Relaxed structures: amorphous Hf0.6Tb0.4O1.8 on 4H-SiC

The learned potential PET-MAD made the insulator by melting and quenching. DFT then relaxed each cell, the stacks only partly.

A periodic stack with two interfaces, and hydrogen caps where the channel is cut (C120H24Hf21O75Si120Tb14), relaxed in r2SCAN:
374
Lattice="9.2284 5.328 0 -9.2284 5.328 0 0 0 44.6644" pbc="T T T"
Si -1.579 2.684 0.005
Si -3.114 5.309 0.035
Si -0.005 5.287 0
Si 6.164 5.321 0.039
Si -4.651 7.953 0.023
Si -1.568 7.955 0.021
Si 1.529 2.628 0.069
C 1.539 9.742 0.546
C -0.037 1.773 0.621
C -4.642 4.393 0.587
C -1.554 4.443 0.632
C 1.528 4.42 0.636
C 4.604 4.422 0.597
C -3.106 7.087 0.638
C -0.02 7.076 0.6
C 3.044 7.077 0.574
C 6.125 7.098 0.608
C -1.537 9.739 0.622
C -6.164 7.073 0.651
Si -0.01 1.775 2.509
Si -4.623 4.425 2.492
Si -1.538 4.44 2.519
Si 1.537 4.44 2.519
Si 4.611 4.436 2.506
Si -6.152 7.095 2.523
Si -3.081 7.102 2.523
Si -0.002 7.099 2.504
Si 3.07 7.102 2.487
Si 6.146 7.106 2.506
Si -1.534 9.762 2.509
Si 1.542 9.761 2.473
C -1.538 0.888 3.142
C 1.538 0.888 3.142
C -6.152 3.552 3.142
C -3.076 3.552 3.142
C 0 3.552 3.142
C 3.076 3.552 3.142
C 6.152 3.552 3.142
C -4.614 6.216 3.142
C -1.538 6.216 3.142
C 1.538 6.216 3.142
C 4.614 6.216 3.142
C 0 8.88 3.142
Si -1.538 0.888 5.036
Si 1.538 0.888 5.036
Si -6.152 3.552 5.036
Si -3.076 3.552 5.036
Si 0 3.552 5.036
Si 3.076 3.552 5.036
Si 6.152 3.552 5.036
Si -4.614 6.216 5.036
Si -1.538 6.216 5.036
Si 1.538 6.216 5.036
Si 4.614 6.216 5.036
Si 0 8.88 5.036
C -3.076 1.776 5.666
C 0 1.776 5.666
C 3.076 1.776 5.666
C -7.69 4.44 5.666
C -4.614 4.44 5.666
C -1.538 4.44 5.666
C 1.538 4.44 5.666
C 4.614 4.44 5.666
C 7.69 4.44 5.666
C -3.076 7.104 5.666
C 0 7.104 5.666
C 3.076 7.104 5.666
Si -3.076 1.776 7.554
Si 0 1.776 7.554
Si 3.076 1.776 7.554
Si -7.69 4.44 7.554
Si -4.614 4.44 7.554
Si -1.538 4.44 7.554
Si 1.538 4.44 7.554
Si 4.614 4.44 7.554
Si 7.69 4.44 7.554
Si -3.076 7.104 7.554
Si 0 7.104 7.554
Si 3.076 7.104 7.554
C 0 0 8.178
C -4.614 2.664 8.178
C -1.538 2.664 8.178
C 1.538 2.664 8.178
C 4.614 2.664 8.178
C -6.152 5.328 8.178
C -3.076 5.328 8.178
C 0 5.328 8.178
C 3.076 5.328 8.178
C 6.152 5.328 8.178
C -1.538 7.992 8.178
C 1.538 7.992 8.178
Si 0 0 10.071
Si -4.614 2.664 10.071
Si -1.538 2.664 10.071
Si 1.538 2.664 10.071
Si 4.614 2.664 10.071
Si -6.152 5.328 10.071
Si -3.076 5.328 10.071
Si 0 5.328 10.071
Si 3.076 5.328 10.071
Si 6.152 5.328 10.071
Si -1.538 7.992 10.071
Si 1.538 7.992 10.071
C -3.076 1.776 10.702
C 0 1.776 10.702
C 3.076 1.776 10.702
C -7.69 4.44 10.702
C -4.614 4.44 10.702
C -1.538 4.44 10.702
C 1.538 4.44 10.702
C 4.614 4.44 10.702
C 7.69 4.44 10.702
C -3.076 7.104 10.702
C 0 7.104 10.702
C 3.076 7.104 10.702
H -3.076 1.776 11.772
H 0 1.776 11.772
H 3.076 1.776 11.772
H -7.69 4.44 11.772
H -4.614 4.44 11.772
H -1.538 4.44 11.772
H 1.538 4.44 11.772
H 4.614 4.44 11.772
H 7.69 4.44 11.772
H -3.076 7.104 11.772
H 0 7.104 11.772
H 3.076 7.104 11.772
H -3.076 1.776 15.632
H 0 1.776 15.632
H 3.076 1.776 15.632
H -7.69 4.44 15.632
H -4.614 4.44 15.632
H -1.538 4.44 15.632
H 1.538 4.44 15.632
H 4.614 4.44 15.632
H 7.69 4.44 15.632
H -3.076 7.104 15.632
H 0 7.104 15.632
H 3.076 7.104 15.632
C -3.076 1.776 16.702
C 0 1.776 16.702
C 3.076 1.776 16.702
C -7.69 4.44 16.702
C -4.614 4.44 16.702
C -1.538 4.44 16.702
C 1.538 4.44 16.702
C 4.614 4.44 16.702
C 7.69 4.44 16.702
C -3.076 7.104 16.702
C 0 7.104 16.702
C 3.076 7.104 16.702
Si 0 0 17.333
Si -4.614 2.664 17.333
Si -1.538 2.664 17.333
Si 1.538 2.664 17.333
Si 4.614 2.664 17.333
Si -6.152 5.328 17.333
Si -3.076 5.328 17.333
Si 0 5.328 17.333
Si 3.076 5.328 17.333
Si 6.152 5.328 17.333
Si -1.538 7.992 17.333
Si 1.538 7.992 17.333
C 0 0 19.227
C -4.614 2.664 19.227
C -1.538 2.664 19.227
C 1.538 2.664 19.227
C 4.614 2.664 19.227
C -6.152 5.328 19.227
C -3.076 5.328 19.227
C 0 5.328 19.227
C 3.076 5.328 19.227
C 6.152 5.328 19.227
C -1.538 7.992 19.227
C 1.538 7.992 19.227
Si -3.076 1.776 19.85
Si 0 1.776 19.85
Si 3.076 1.776 19.85
Si -7.69 4.44 19.85
Si -4.614 4.44 19.85
Si -1.538 4.44 19.85
Si 1.538 4.44 19.85
Si 4.614 4.44 19.85
Si 7.69 4.44 19.85
Si -3.076 7.104 19.85
Si 0 7.104 19.85
Si 3.076 7.104 19.85
C -3.076 1.776 21.738
C 0 1.776 21.738
C 3.076 1.776 21.738
C -7.69 4.44 21.738
C -4.614 4.44 21.738
C -1.538 4.44 21.738
C 1.538 4.44 21.738
C 4.614 4.44 21.738
C 7.69 4.44 21.738
C -3.076 7.104 21.738
C 0 7.104 21.738
C 3.076 7.104 21.738
Si -1.538 0.888 22.369
Si 1.538 0.888 22.369
Si -6.152 3.552 22.369
Si -3.076 3.552 22.369
Si 0 3.552 22.369
Si 3.076 3.552 22.369
Si 6.152 3.552 22.369
Si -4.614 6.216 22.369
Si -1.538 6.216 22.369
Si 1.538 6.216 22.369
Si 4.614 6.216 22.369
Si 0 8.88 22.369
C -1.538 0.888 24.262
C 1.538 0.888 24.262
C -6.152 3.552 24.262
C -3.076 3.552 24.262
C 0 3.552 24.262
C 3.076 3.552 24.262
C 6.152 3.552 24.262
C -4.614 6.216 24.262
C -1.538 6.216 24.262
C 1.538 6.216 24.262
C 4.614 6.216 24.262
C 0 8.88 24.262
Si 0.003 1.77 24.894
Si 3.078 1.778 24.922
Si -7.683 4.443 24.913
Si -4.608 4.448 24.899
Si -1.536 4.44 24.888
Si 1.54 4.44 24.901
Si 4.615 4.444 24.907
Si 7.695 4.449 24.885
Si -3.071 7.111 24.881
Si 0 7.102 24.891
Si 3.084 7.103 24.904
Si 6.148 7.105 24.883
C -3.083 1.792 26.751
C 0.012 1.768 26.78
C -7.654 4.45 26.842
C -1.523 4.446 26.783
C -4.576 4.479 26.793
C 1.549 4.451 26.798
C 4.63 4.461 26.819
C 7.714 4.477 26.761
C -3.041 7.142 26.759
C 0.007 7.111 26.789
C 3.105 7.115 26.809
C 3.092 1.799 26.853
Si -1.545 2.647 27.37
Si -4.578 2.7 27.425
Si 1.512 2.673 27.442
Si -9.209 5.331 27.432
Si 0.002 5.327 27.399
Si 3.092 5.338 27.442
Si -3.025 5.386 27.38
Si 6.176 5.368 27.404
Si -4.559 8.018 27.432
Si 1.555 7.98 27.392
Si -1.513 8.052 27.38
Si -6.096 5.345 27.48
O -1.567 2.585 28.976
O 6.295 5.433 29.025
O -2.951 5.547 29.048
O 1.526 7.856 29.044
O -1.524 8.181 29.021
O 1.392 2.686 29.084
O -4.522 2.864 29.055
O -5.986 5.307 29.145
O 0.013 5.302 29.079
O 2.987 5.343 29.106
O -4.426 8 29.071
O 0.026 10.563 29.114
Hf 1.515 6.091 30.214
Hf -4.102 4.338 30.314
Hf 7.664 5.225 30.409
Hf -2.671 7.326 30.419
Tb 3.109 2.542 30.463
Tb -0.42 3.39 30.505
Tb 1.764 9.536 30.553
O -4.275 6.33 31.246
O 6.378 3.894 31.362
O 1.428 4.424 31.389
O -2.472 3.852 31.458
O -1.176 6.733 31.528
O -5.527 3.952 31.64
O -1.155 1.43 31.677
O -7.234 6.33 31.712
O 1.75 7.419 31.709
O -0.096 9.776 31.855
O 3.761 3.295 32.472
O 5.545 6.601 32.828
Hf 5.197 4.528 33.028
Hf 0.552 0.736 33.121
Hf -2.371 2.738 33.137
Tb -5.387 5.859 33.114
Tb -0.121 7.819 33.063
Tb 3.448 7.72 33.415
O -0.172 2.727 33.496
Tb 1.807 4.162 33.613
O -4.024 4.005 33.722
O 1.844 9.555 33.785
O 3.658 5.373 34.167
O 1.01 6.312 34.186
O -2.86 8.927 34.244
O 2.276 1.759 34.391
O -0.125 0.468 35.055
O -4.218 6.388 35.054
O -2.14 3.034 35.198
O -0.694 7.981 35.468
O 4.225 7.843 35.588
O 0.711 4.228 35.671
Hf -0.158 2.422 35.808
Hf -3.84 4.188 35.781
Hf -2.822 7.817 35.911
Tb 1.205 9.409 35.971
Hf 0.015 6.091 36.113
O -2.114 5.888 36.32
Hf -5.844 6.958 36.283
O 4.501 3.419 36.431
Tb 3.78 5.841 36.402
O -5.898 4.862 36.486
O 1.706 7.18 36.883
O 1.57 1.952 37.026
O -0.954 2.468 37.608
O 5.488 5.87 37.828
O -3.516 3.817 37.879
O -4.723 6.671 38.033
O -2.286 8.324 37.956
O -0.216 5.845 38.137
O 0.799 9.911 38.101
O 2.759 5.007 38.265
Hf -2.641 1.992 38.557
Tb -5.677 4.339 38.821
Tb -2.589 6.051 38.789
Tb 4.477 3.694 38.86
Hf 1.561 6.476 38.873
Tb 0.908 1.622 39.078
Hf -0.855 9.293 39.052
O 8.085 5.979 39.38
O 3.186 7.624 39.746
O 0.218 7.827 39.951
O -6.771 5.683 40.119
O -2.92 2.47 40.483
O 2.771 2.916 40.482
O -4.162 4.995 40.473
O -3.794 7.625 40.45
O -0.032 2.867 40.747
O 4.791 5.08 40.789
O -1.46 5.636 40.758
O 1.617 5.815 40.874
O -1.627 9.402 40.898
Hf -5.42 6.459 41.367
Hf 3.645 6.579 41.511
Hf 1.414 3.865 41.639
Hf -2.551 4.19 41.595
Tb -1.357 1.022 41.656
Hf -0.133 7 41.792
Hf 5.931 3.655 41.858
O 1.373 7.773 42.928
O 4.492 7.777 42.909
O -0.04 0.083 43.016
O -1.723 2.819 43.019
O 0.042 5.241 42.986
O 3.001 5.245 42.975
O -6.031 5.467 42.971
O -4.626 7.917 43.017
O -1.623 7.863 43.005
O 1.601 2.636 43.114
O -3.157 5.307 43.071
O 6.236 5.318 43.053
Si -6.15 5.323 44.59
Si 3.051 5.293 44.635
Si 4.572 7.941 44.577
Si 1.503 7.956 44.578
Si -0.002 10.651 44.613

A periodic stack with two interfaces, and hydrogen caps where the channel is cut (C120H24Hf21O75Si120Tb14), relaxed in r2SCAN:
374
Lattice="9.2284 5.328 0 -9.2284 5.328 0 0 0 44.26" pbc="T T T"
Si -1.592 2.658 0.007
Si -6.166 5.254 0.007
Si 1.538 7.927 0.027
Si 4.605 7.971 0.032
Si 3.114 5.285 0.089
C -0.004 1.756 0.548
C -1.528 9.749 0.542
C -4.612 4.419 0.634
C -1.521 4.42 0.606
C 4.652 4.386 0.634
C -6.134 7.048 0.608
C -3.058 7.073 0.622
C -0.001 7.065 0.614
C 3.078 7.074 0.649
C 1.529 9.717 0.626
C 1.561 4.418 0.655
C 6.142 7.088 0.663
Si -0.003 1.771 2.485
Si -4.613 4.438 2.514
Si -1.533 4.438 2.501
Si 1.539 4.436 2.521
Si 4.624 4.426 2.52
Si -6.145 7.093 2.506
Si -3.073 7.098 2.508
Si -0.001 7.094 2.506
Si 3.074 7.101 2.529
Si 6.151 7.102 2.529
Si -1.535 9.765 2.485
Si 1.534 9.758 2.517
C -1.538 0.888 3.142
C 1.538 0.888 3.142
C -6.152 3.552 3.142
C -3.076 3.552 3.142
C 0 3.552 3.142
C 3.076 3.552 3.142
C 6.152 3.552 3.142
C -4.614 6.216 3.142
C -1.538 6.216 3.142
C 1.538 6.216 3.142
C 4.614 6.216 3.142
C 0 8.88 3.142
Si -1.538 0.888 5.036
Si 1.538 0.888 5.036
Si -6.152 3.552 5.036
Si -3.076 3.552 5.036
Si 0 3.552 5.036
Si 3.076 3.552 5.036
Si 6.152 3.552 5.036
Si -4.614 6.216 5.036
Si -1.538 6.216 5.036
Si 1.538 6.216 5.036
Si 4.614 6.216 5.036
Si 0 8.88 5.036
C -3.076 1.776 5.666
C 0 1.776 5.666
C 3.076 1.776 5.666
C -7.69 4.44 5.666
C -4.614 4.44 5.666
C -1.538 4.44 5.666
C 1.538 4.44 5.666
C 4.614 4.44 5.666
C 7.69 4.44 5.666
C -3.076 7.104 5.666
C 0 7.104 5.666
C 3.076 7.104 5.666
Si -3.076 1.776 7.554
Si 0 1.776 7.554
Si 3.076 1.776 7.554
Si -7.69 4.44 7.554
Si -4.614 4.44 7.554
Si -1.538 4.44 7.554
Si 1.538 4.44 7.554
Si 4.614 4.44 7.554
Si 7.69 4.44 7.554
Si -3.076 7.104 7.554
Si 0 7.104 7.554
Si 3.076 7.104 7.554
C 0 0 8.178
C -4.614 2.664 8.178
C -1.538 2.664 8.178
C 1.538 2.664 8.178
C 4.614 2.664 8.178
C -6.152 5.328 8.178
C -3.076 5.328 8.178
C 0 5.328 8.178
C 3.076 5.328 8.178
C 6.152 5.328 8.178
C -1.538 7.992 8.178
C 1.538 7.992 8.178
Si 0 0 10.071
Si -4.614 2.664 10.071
Si -1.538 2.664 10.071
Si 1.538 2.664 10.071
Si 4.614 2.664 10.071
Si -6.152 5.328 10.071
Si -3.076 5.328 10.071
Si 0 5.328 10.071
Si 3.076 5.328 10.071
Si 6.152 5.328 10.071
Si -1.538 7.992 10.071
Si 1.538 7.992 10.071
C -3.076 1.776 10.702
C 0 1.776 10.702
C 3.076 1.776 10.702
C -7.69 4.44 10.702
C -4.614 4.44 10.702
C -1.538 4.44 10.702
C 1.538 4.44 10.702
C 4.614 4.44 10.702
C 7.69 4.44 10.702
C -3.076 7.104 10.702
C 0 7.104 10.702
C 3.076 7.104 10.702
H -3.076 1.776 11.772
H 0 1.776 11.772
H 3.076 1.776 11.772
H -7.69 4.44 11.772
H -4.614 4.44 11.772
H -1.538 4.44 11.772
H 1.538 4.44 11.772
H 4.614 4.44 11.772
H 7.69 4.44 11.772
H -3.076 7.104 11.772
H 0 7.104 11.772
H 3.076 7.104 11.772
H -3.076 1.776 15.632
H 0 1.776 15.632
H 3.076 1.776 15.632
H -7.69 4.44 15.632
H -4.614 4.44 15.632
H -1.538 4.44 15.632
H 1.538 4.44 15.632
H 4.614 4.44 15.632
H 7.69 4.44 15.632
H -3.076 7.104 15.632
H 0 7.104 15.632
H 3.076 7.104 15.632
C -3.076 1.776 16.702
C 0 1.776 16.702
C 3.076 1.776 16.702
C -7.69 4.44 16.702
C -4.614 4.44 16.702
C -1.538 4.44 16.702
C 1.538 4.44 16.702
C 4.614 4.44 16.702
C 7.69 4.44 16.702
C -3.076 7.104 16.702
C 0 7.104 16.702
C 3.076 7.104 16.702
Si 0 0 17.333
Si -4.614 2.664 17.333
Si -1.538 2.664 17.333
Si 1.538 2.664 17.333
Si 4.614 2.664 17.333
Si -6.152 5.328 17.333
Si -3.076 5.328 17.333
Si 0 5.328 17.333
Si 3.076 5.328 17.333
Si 6.152 5.328 17.333
Si -1.538 7.992 17.333
Si 1.538 7.992 17.333
C 0 0 19.227
C -4.614 2.664 19.227
C -1.538 2.664 19.227
C 1.538 2.664 19.227
C 4.614 2.664 19.227
C -6.152 5.328 19.227
C -3.076 5.328 19.227
C 0 5.328 19.227
C 3.076 5.328 19.227
C 6.152 5.328 19.227
C -1.538 7.992 19.227
C 1.538 7.992 19.227
Si -3.076 1.776 19.85
Si 0 1.776 19.85
Si 3.076 1.776 19.85
Si -7.69 4.44 19.85
Si -4.614 4.44 19.85
Si -1.538 4.44 19.85
Si 1.538 4.44 19.85
Si 4.614 4.44 19.85
Si 7.69 4.44 19.85
Si -3.076 7.104 19.85
Si 0 7.104 19.85
Si 3.076 7.104 19.85
C -3.076 1.776 21.738
C 0 1.776 21.738
C 3.076 1.776 21.738
C -7.69 4.44 21.738
C -4.614 4.44 21.738
C -1.538 4.44 21.738
C 1.538 4.44 21.738
C 4.614 4.44 21.738
C 7.69 4.44 21.738
C -3.076 7.104 21.738
C 0 7.104 21.738
C 3.076 7.104 21.738
Si -1.538 0.888 22.369
Si 1.538 0.888 22.369
Si -6.152 3.552 22.369
Si -3.076 3.552 22.369
Si 0 3.552 22.369
Si 3.076 3.552 22.369
Si 6.152 3.552 22.369
Si -4.614 6.216 22.369
Si -1.538 6.216 22.369
Si 1.538 6.216 22.369
Si 4.614 6.216 22.369
Si 0 8.88 22.369
C -1.538 0.888 24.262
C 1.538 0.888 24.262
C -6.152 3.552 24.262
C -3.076 3.552 24.262
C 0 3.552 24.262
C 3.076 3.552 24.262
C 6.152 3.552 24.262
C -4.614 6.216 24.262
C -1.538 6.216 24.262
C 1.538 6.216 24.262
C 4.614 6.216 24.262
C 0 8.88 24.262
Si -0.004 1.781 24.918
Si 3.07 1.78 24.87
Si -7.69 4.441 24.91
Si -4.619 4.441 24.875
Si -1.534 4.444 24.89
Si 1.535 4.44 24.891
Si 7.693 4.443 24.896
Si 4.611 4.451 24.884
Si -3.075 7.11 24.859
Si -0.003 7.107 24.904
Si 3.075 7.111 24.907
Si 6.15 7.103 24.912
C 3.059 1.81 26.748
C -4.625 4.473 26.746
C -3.089 7.143 26.72
C -3.089 1.789 26.836
C -0.018 1.806 26.844
C -7.686 4.464 26.81
C -1.542 4.477 26.776
C 1.523 4.455 26.781
C 4.595 4.483 26.773
C 7.696 4.457 26.783
C -0.018 7.127 26.811
C 3.065 7.139 26.814
Si 4.604 2.699 27.296
Si -3.094 5.382 27.33
Si -4.629 2.729 27.416
Si -1.567 2.724 27.443
Si 1.536 2.688 27.409
Si 6.161 5.31 27.416
Si -6.143 5.376 27.378
Si -0.003 5.351 27.42
Si 3.036 5.359 27.415
Si -1.573 8.015 27.387
Si 0.003 0.008 27.474
Si 1.516 8.018 27.46
O 4.609 2.715 28.94
O -3.128 5.436 28.941
O -6.074 5.536 29.019
O -1.712 8.012 29.039
O 1.64 2.718 29.095
O -4.614 2.858 29.079
O -1.667 2.855 29.093
O 6.148 5.142 29.08
O -9.22 5.324 29.088
O 0.104 5.342 29.075
O 2.94 5.374 29.063
O 1.454 8.008 29.097
Tb 4.618 6.306 30.282
Hf -5.968 7.173 30.311
Hf -2.984 4.093 30.359
Hf 1.39 4.418 30.431
Hf -3.186 8.632 30.378
Tb -0.741 1.351 30.594
Tb -6.722 3.965 30.627
Tb -0.217 7.216 30.573
O 3.167 3.857 31.208
O -2.824 2.28 31.44
O -7.21 6.072 31.369
O -4.274 7.183 31.373
O -4.66 4.181 31.549
O -1.797 5.222 31.487
O 0.291 3.065 31.592
O 5.644 4.811 31.698
O 0.825 5.659 31.85
O -1.835 8.229 31.793
O 1.041 8.426 31.868
O 3.626 6.845 32.097
O -0.682 0.412 32.545
Hf -0.784 4.206 33.043
Hf -4.146 2.836 33.052
Hf 3.869 4.782 33.144
Hf 7.237 4.476 33.231
Tb 1.42 1.413 33.364
Tb -3.503 6.531 33.481
O -2.75 4.217 33.691
Tb 1.123 7.201 33.725
O 2.511 3.384 33.759
O 5.396 3.586 34.032
O -5.513 6.006 34.017
O 5.356 6.324 33.986
O -0.829 8.455 34.227
O -0.374 2.553 34.343
O 0.059 5.302 34.389
O 2.782 5.933 34.486
O -5.448 3.235 34.735
O -7.975 5.074 34.881
O 7.393 5.148 35.306
Tb 1.656 4.177 35.584
Hf -6.119 5.191 35.692
Hf 4.309 6.87 35.755
O -3.163 7.018 35.76
Hf -0.111 9.325 35.931
Hf -1.312 1.806 35.982
O 0.948 7.647 35.975
O -3.113 2.365 36.227
Hf 5.785 3.719 36.18
O 4.031 4.755 36.182
O 2.477 1.674 36.385
O 0.028 3.061 36.984
O -0.449 0.479 37.436
O -4.778 5.03 37.414
O -7.335 4.304 37.514
O -1.256 8.567 37.562
O -1.636 5.289 37.694
O 6.036 5.26 37.711
Hf -3.289 6.356 37.678
O 3.568 7.276 37.662
O 1.561 5.243 37.82
O -4.26 8.182 37.828
Tb 0.871 7.481 38.143
Tb 1.459 1.271 38.196
Hf -0.1 4.398 38.496
Tb 3.915 4.975 38.453
Hf -5.654 3.663 38.738
Hf 7.491 4.953 38.965
O 0.549 2.876 39.626
O -3.056 6.523 39.8
O -0.121 6.201 39.852
O -6.63 5.295 39.963
O 2.246 7.933 39.995
O -1.742 1.264 40.147
O -4.151 3.691 40.108
O -0.188 9.076 40.08
O 6.365 3.797 40.283
O 3.103 4.12 40.303
O 4.705 6.093 40.314
Hf -1.556 7.541 40.684
Hf -3.397 2.1 41.217
Tb -4.588 5.767 41.247
Tb 1.746 5.865 41.262
Hf 1.529 9.431 41.314
Tb 0.008 2.015 41.53
Hf 4.695 4.312 41.487
O -9.023 5.256 42.517
O -1.763 2.629 42.604
O 1.666 2.69 42.646
O -6.271 5.081 42.613
O -3.101 5.305 42.631
O 0.17 5.272 42.596
O 6.025 5.49 42.607
O -4.552 7.878 42.57
O -1.514 7.864 42.588
O 1.55 7.87 42.607
O 3.26 5.252 42.719
O 4.605 7.959 42.671
Si 1.59 2.66 44.249
Si -3.062 5.295 44.245
Si 0.033 5.284 44.212
Si -1.53 7.939 44.23
Si 0.032 10.614 44.204
Si 6.15 5.343 44.251
Si -4.592 7.923 44.253
